Relaxed surfaces of ZnCa2Pd2 (Immm)

Miller indices refer to the conventional cell with roughly a = 4.3 Å, b = 5.7 Å, c = 8.3 Å. A slab's termination, or an adsorbate's site, needn't be the most stable one. Unless it was free, the lattice is the bulk crystal's, which may come from another functional.

A (001) slab (8 Ca, 8 Pd and 4 Zn atoms), relaxed in r2SCAN:
20
Lattice="4.2361 0 0 0 5.7374 0 0 0 31.5748" pbc="T T F"
Ca 2.118 0 7.641
Pd 0 1.416 9.219
Zn 2.118 2.869 9.193
Pd 0 4.322 9.219
Ca 2.118 0 10.976
Ca 0 2.869 11.846
Zn 0 0 13.626
Pd 2.118 1.469 13.608
Pd 2.118 4.269 13.608
Ca 0 2.869 15.331
Ca 2.118 0 16.244
Zn 2.118 2.869 17.949
Pd 0 1.4 17.966
Pd 0 4.337 17.966
Ca 2.118 0 19.729
Ca 0 2.869 20.599
Zn 0 0 22.382
Pd 2.118 1.453 22.356
Pd 2.118 4.284 22.356
Ca 0 2.869 23.934

A (112) slab (12 Ca, 12 Pd and 6 Zn atoms), relaxed in r2SCAN:
30
Lattice="5.6349 0 0 -1.3286 7.0069 0 0 0 29.7604" pbc="T T F"
Ca 1.755 0.624 7.845
Pd 3.151 3.232 7.837
Zn 3.135 5.702 8.226
Ca 0.352 3.907 8.428
Pd 4.592 1.153 8.845
Pd -0.829 6.103 10.135
Ca 3.302 3.396 10.619
Zn 0.486 1.583 10.835
Ca 1.954 6.774 11.113
Pd 0.513 4.071 11.504
Pd 2.003 1.95 12.882
Ca -0.734 6.261 13.247
Zn 2.055 4.441 13.545
Ca 4.865 2.625 13.82
Pd 2.111 6.932 14.197
Pd 3.607 4.82 15.564
Ca 2.182 2.12 15.94
Zn 4.992 0.304 16.215
Ca 0.817 5.491 16.513
Pd 5.043 2.796 16.879
Pd 0.899 0.674 18.256
Ca 3.764 4.978 18.647
Zn 0.926 3.163 18.926
Ca 3.745 1.349 19.141
Pd 0.912 5.649 19.625
Pd 2.454 3.593 20.915
Ca 1.06 0.838 21.332
Zn 2.583 6.05 21.534
Pd 3.896 1.513 21.923
Ca -0.343 4.122 21.915

A (013) slab (12 Ca, 12 Pd and 6 Zn atoms), relaxed in r2SCAN:
30
Lattice="4.2361 0 0 2.118 9.6489 0 0 0 29.3188" pbc="T T F"
Pd 4.236 0.671 7.79
Ca 4.236 5.93 7.899
Zn 4.236 9.08 8.325
Ca 2.118 2.647 8.358
Pd 2.118 7.735 8.888
Pd 2.118 5.181 9.961
Ca 4.236 0.615 10.582
Zn 4.236 3.916 10.671
Ca 4.236 7.251 11.029
Pd 2.118 2.648 11.423
Pd 2.118 0.134 12.723
Ca 2.118 5.122 13.086
Zn 2.118 8.463 13.377
Ca 4.236 2.177 13.609
Pd 4.236 7.157 14.034
Pd 4.236 4.681 15.285
Ca 2.118 0.011 15.71
Zn 2.118 3.375 15.942
Ca 2.118 6.715 16.233
Pd 4.236 2.054 16.595
Pd 2.118 9.189 17.896
Ca 4.236 4.587 18.29
Zn 4.236 7.921 18.648
Ca 2.118 1.573 18.736
Pd 2.118 6.656 19.358
Pd 2.118 4.102 20.431
Zn 4.236 2.757 20.993
Ca 2.118 9.191 20.961
Ca 4.236 5.907 21.42
Pd 2.118 1.517 21.529
